Relaxed point defects in Cd2SnSiAs4 (I-4)

Each is one defect in a periodic cell, named by the atoms that it adds and removes. Nearby atoms may have rearranged, and its site needn't be the most stable one. Unless it was free, the lattice is the bulk crystal's, which may come from another functional.

Sn in place of one Cd atom (As24Cd11Si6Sn7, charge +2), relaxed in r2SCAN:
48
Lattice="3.0121 -9.0364 -5.7522 3.0121 9.0364 -5.7522 9.0364 -3.0121 5.7522" pbc="T T T"
Sn 6.02 0.001 -11.496
Cd 6.091 -3.042 -8.601
Si 9.026 -0.06 -8.62
Cd 5.953 3.061 -8.603
As 4.391 -4.639 -7.292
As 7.643 -1.384 -7.253
As 4.408 1.375 -7.279
Sn 6.046 -6.003 -5.815
Cd 3.021 3.015 -5.758
Cd 9.019 3.005 -5.764
Cd 9.014 -3.05 -5.727
Sn 6.016 0 -5.744
Sn 11.992 0.025 -5.711
Sn 6.049 6.007 -5.713
As 4.638 -7.616 -4.204
As 7.36 -4.424 -4.197
As 13.43 -4.435 -4.212
As 4.635 -1.625 -4.218
As 10.653 -1.634 -4.215
As 7.397 1.621 -4.225
As 4.658 4.382 -4.22
Cd 9.039 -6.012 -2.878
Si 6.001 -3.01 -2.885
Si 12.055 -2.966 -2.884
Cd 9.005 -0.008 -2.879
Cd 3.053 0.056 -2.906
Si 6.032 2.996 -2.889
Si 11.979 3.025 -2.901
Cd 9.009 5.962 -2.893
As 7.4 -7.665 -1.567
As 10.689 -4.386 -1.576
As 10.663 1.617 -1.554
As 10.636 -10.41 -1.536
As 4.616 -4.379 -1.546
As 7.399 -1.651 -1.54
As 1.403 -1.62 -1.546
As 4.665 1.63 -1.527
As 7.392 4.373 -1.521
Sn 9.054 -3.011 -0.05
Sn 9.023 2.965 -0.054
Cd 12.046 -6.007 -0.009
Cd 6.062 0.003 0.009
As 10.388 -7.365 1.529
As 7.658 -4.615 1.491
As 4.405 -1.38 1.542
As 10.42 -1.402 1.506
As 7.681 1.386 1.569
Si 9.094 -0.012 2.85
